Orthorhombic KGaS3 from first principles

This crystal was derived from KTlS3 (Cmc21; itself a constructed crystal) by replacing Tl by Ga.

Structure relaxed by PBEsol in our DFT code. Also run on that structure: the hybrid HSE06 (VASP).

Computing times, on virtual CPUs of a shared AMD EPYC server
Method | k-points | One run
PBEsol (our DFT code) | 4×4×4 | 31 s on 1 CPU
r2SCAN (our DFT code) | 4×4×4 | 29 s on 1 CPU
PBE0-1/3 (our DFT code) | 2×2×2 | 35 s on 1 CPU
HSE06 (VASP) | 2×2×2 | not given
One run is the wall time to compute the 10-atom cell from scratch, at fixed geometry with those k-points, plus any analysis of its bands, orbitals and charges, which differs between methods.

The formation energy's elemental references include the S8 molecule.

The crystal is orthorhombic (Cmc21). Its primitive cell in JSON:
{"lattice_angstrom": [[0.0, 5.3653, -3.2929], [0.0, -5.3653, -3.2929], [-6.9237, 0.0, 0.0]], "species": ["S", "S", "S", "S", "S", "S", "K", "K", "Ga", "Ga"], "fractional": [[0.7897, 0.2103, 0.0823], [0.2103, 0.7897, 0.5823], [0.0733, 0.4175, 0.8975], [0.9267, 0.5825, 0.3975], [0.5825, 0.9267, 0.8975], [0.4175, 0.0733, 0.3975], [0.9177, 0.0823, 0.5079], [0.0823, 0.9177, 0.0079], [0.6008, 0.3992, 0.6557], [0.3992, 0.6008, 0.1557]]}

At 0 K, PBEsol finds a vibration that is very soft or unstable.

Property | PBEsol | HSE06
Band gap (eV) | 0.84 | 1.73
Formation energy (eV/atom) | −0.428 | n/a
Volume per atom (Å³) | 24.46 | n/a
Harmonic-mean electron mass (m_e) | 0.349 | n/a

In PBEsol the gap is indirect; the valence edge is mainly S p; the conduction edge is mainly S p and S s. PBE0-1/3 typically makes a semiconductor's gap 1.1 eV too wide. The hybrid PBE0-1/3 in our DFT code disagrees on the band gap, giving 2.78 eV. BEEF-vdW in the program VASP disagrees on the volume per atom, giving 28.26 Å³. Local-orbital LDA in the program CP2K has no result, as its relaxation didn't settle in 14 steps.